Relaxed surfaces of WSi2 (I4/mmm)

Miller indices refer to the conventional cell with roughly a = 3.2 Å, c = 7.8 Å. A slab's termination, or an adsorbate's site, needn't be the most stable one. Unless it was free, the lattice is the bulk crystal's, which may come from another functional.

A (001) slab (4 Si and 2 W atoms), relaxed in r2SCAN:
6
Lattice="3.2117 0 0 0 3.2117 0 0 0 21.2183" pbc="T T F"
Si 0 0 7.451
W 1.606 1.606 8.695
Si 0 0 9.98
Si 1.606 1.606 11.238
W 0 0 12.523
Si 1.606 1.606 13.767

A (001) slab with N added as an adsorbate (1 N, 16 Si and 8 W atoms), relaxed in r2SCAN with the first 12 atoms held:
25
Lattice="6.4235 0 0 0 6.4235 0 0 0 21.2183" pbc="T T F"
Si 0 0 6.201
Si 3.212 0 6.201
Si 0 3.212 6.201
Si 3.212 3.212 6.201
W 1.606 1.606 7.445
W 4.818 1.606 7.445
W 1.606 4.818 7.445
W 4.818 4.818 7.445
Si 0 0 8.73
Si 3.212 0 8.73
Si 0 3.212 8.73
Si 3.212 3.212 8.73
Si 1.641 1.607 9.999
Si 4.782 1.607 9.999
Si 1.597 4.818 10.004
Si 4.826 4.818 10.004
W 0 0.013 11.238
W 0 3.202 11.237
W 3.212 0.007 11.357
W 3.212 3.209 11.357
Si 1.58 4.82 12.558
Si 4.844 4.82 12.558
Si 1.739 1.607 12.679
Si 4.684 1.607 12.679
N 0 1.608 12.793

A (001) slab with O added as an adsorbate (1 O, 16 Si and 8 W atoms), relaxed in r2SCAN with the first 12 atoms held:
25
Lattice="6.4235 0 0 0 6.4235 0 0 0 21.2183" pbc="T T F"
Si 0 0 6.201
Si 3.212 0 6.201
Si 0 3.212 6.201
Si 3.212 3.212 6.201
W 1.606 1.606 7.445
W 4.818 1.606 7.445
W 1.606 4.818 7.445
W 4.818 4.818 7.445
Si 0 0 8.73
Si 3.212 0 8.73
Si 0 3.212 8.73
Si 3.212 3.212 8.73
Si 1.61 1.621 10.002
Si 4.813 1.621 10.002
Si 1.637 4.798 10.003
Si 4.786 4.798 10.003
W 3.212 3.216 11.243
W 0 6.393 11.196
W 0 3.217 11.333
W 3.212 0.092 11.466
Si 1.633 4.809 12.543
Si 4.79 4.809 12.543
Si 1.377 1.528 12.605
Si 5.046 1.528 12.605
O 0 0.768 13.45

A (001) slab with O added as an adsorbate (1 O, 16 Si and 8 W atoms), relaxed in r2SCAN with the first 12 atoms held:
25
Lattice="6.4235 0 0 0 6.4235 0 0 0 21.2183" pbc="T T F"
Si 0 0 6.201
Si 3.212 0 6.201
Si 0 3.212 6.201
Si 3.212 3.212 6.201
W 1.606 1.606 7.445
W 4.818 1.606 7.445
W 1.606 4.818 7.445
W 4.818 4.818 7.445
Si 0 0 8.73
Si 3.212 0 8.73
Si 0 3.212 8.73
Si 3.212 3.212 8.73
Si 1.606 1.606 9.995
Si 4.818 1.606 9.979
Si 1.606 4.818 9.979
Si 4.818 4.817 10.022
W 0.007 0.007 11.28
W 3.204 0.007 11.281
W 0.007 3.205 11.28
W 3.205 3.205 11.28
Si 4.817 1.606 12.458
Si 1.605 4.818 12.458
Si 1.605 1.607 12.646
Si 4.818 4.817 12.581
O 1.592 1.62 14.19
